Relaxed surfaces of RhTi3Se6 (R-3)

Miller indices refer to the conventional cell with roughly a = 6.2 Å, c = 18.0 Å. A slab's termination, or an adsorbate's site, needn't be the most stable one. Unless it was free, the lattice is the bulk crystal's, which may come from another functional.

A (0001) slab (4 Rh, 24 Se and 12 Ti atoms), relaxed in RPBE:
40
Lattice="6.2398 0 0 0 10.8077 0 0 0 26.9762" pbc="T T F"
Rh 6.234 0.008 7.976
Se 3.967 0.003 8.829
Se 1.115 1.994 8.794
Se 1.101 8.822 8.793
Se 4.196 3.638 8.89
Se 1.069 5.401 8.885
Se 4.166 7.186 8.888
Ti 3.115 1.863 10.406
Ti 3.151 5.413 10.417
Ti 0.009 7.162 10.429
Ti 3.113 8.963 10.446
Ti 6.234 10.806 10.399
Ti 0.016 3.653 10.46
Se 2.065 0.023 11.94
Se 5.201 1.784 11.958
Se 2.107 3.605 12.01
Se 5.186 5.423 12.019
Se 2.065 7.181 12.003
Se 5.223 9.018 11.955
Rh 0.007 3.578 13.495
Rh 3.113 9.031 13.481
Se 4.159 0.017 15.018
Se 1.055 1.778 15.036
Se 4.137 3.591 15.021
Se 1.055 5.428 14.973
Se 4.174 7.186 14.958
Se 1.013 9.004 14.966
Ti 0.006 3.646 16.53
Ti 3.111 5.447 16.547
Ti 3.104 8.956 16.516
Ti 3.125 1.803 16.577
Ti 6.208 7.196 16.559
Ti 0.005 10.746 16.57
Se 5.393 1.798 18.147
Se 5.194 5.423 18.089
Se 2.051 7.208 18.091
Se 5.164 8.971 18.086
Se 2.018 3.787 18.183
Se 2.005 10.615 18.182
Rh 3.126 1.793 19

A (0001) slab with H added as an adsorbate (1 H, 4 Rh, 24 Se and 12 Ti atoms), relaxed in RPBE with the first 27 atoms held:
41
Lattice="6.2398 0 0 0 10.8077 0 0 0 26.9762" pbc="T T F"
Rh 6.234 0.008 6.726
Se 1.115 1.994 7.544
Se 1.101 8.822 7.543
Se 3.967 0.003 7.579
Se 4.196 3.638 7.64
Se 1.069 5.401 7.635
Se 4.166 7.186 7.638
Ti 6.234 10.806 9.149
Ti 3.115 1.863 9.156
Ti 0.016 3.653 9.21
Ti 3.151 5.413 9.167
Ti 0.009 7.162 9.179
Ti 3.113 8.963 9.196
Se 2.065 0.023 10.69
Se 5.201 1.784 10.708
Se 5.223 9.018 10.705
Se 2.107 3.605 10.76
Se 5.186 5.423 10.769
Se 2.065 7.181 10.753
Rh 0.007 3.578 12.245
Rh 3.113 9.031 12.231
Se 1.055 5.428 13.723
Se 4.174 7.186 13.708
Se 1.013 9.004 13.716
Se 4.159 0.017 13.768
Se 1.055 1.778 13.786
Se 4.137 3.591 13.771
Ti 3.115 1.799 15.344
Ti 0 3.669 15.281
Ti 3.151 5.463 15.287
Ti 6.233 7.196 15.31
Ti 3.141 8.948 15.256
Ti 6.235 10.724 15.314
Se 2.07 7.211 16.843
Se 5.169 8.971 16.848
Se 5.27 1.802 16.872
Se 2.026 3.77 16.891
Se 5.195 5.426 16.852
Se 2.014 10.631 16.899
Rh 2.953 1.798 17.939
H 1.557 1.794 18.668

A (0001) slab with H added as an adsorbate (1 H, 4 Rh, 24 Se and 12 Ti atoms), relaxed in RPBE with the first 27 atoms held:
41
Lattice="6.2398 0 0 0 10.8077 0 0 0 26.9762" pbc="T T F"
Rh 6.234 0.008 6.726
Se 1.115 1.994 7.544
Se 1.101 8.822 7.543
Se 3.967 0.003 7.579
Se 4.196 3.638 7.64
Se 1.069 5.401 7.635
Se 4.166 7.186 7.638
Ti 6.234 10.806 9.149
Ti 3.115 1.863 9.156
Ti 0.016 3.653 9.21
Ti 3.151 5.413 9.167
Ti 0.009 7.162 9.179
Ti 3.113 8.963 9.196
Se 2.065 0.023 10.69
Se 5.201 1.784 10.708
Se 5.223 9.018 10.705
Se 2.107 3.605 10.76
Se 5.186 5.423 10.769
Se 2.065 7.181 10.753
Rh 0.007 3.578 12.245
Rh 3.113 9.031 12.231
Se 1.055 5.428 13.723
Se 4.174 7.186 13.708
Se 1.013 9.004 13.716
Se 4.159 0.017 13.768
Se 1.055 1.778 13.786
Se 4.137 3.591 13.771
Ti 3.243 1.802 15.085
Ti 3.09 5.436 15.289
Ti 6.198 7.196 15.283
Ti 3.101 8.956 15.267
Ti 0.112 0.008 15.541
Ti 0.134 3.524 15.56
H 0.642 1.776 16.532
Se 5.131 5.447 16.829
Se 2.015 7.193 16.809
Se 5.118 8.932 16.842
Rh 2.187 1.78 17.054
Se 4.862 1.777 17.095
Se 1.917 4.184 17.244
Se 1.903 10.187 17.231
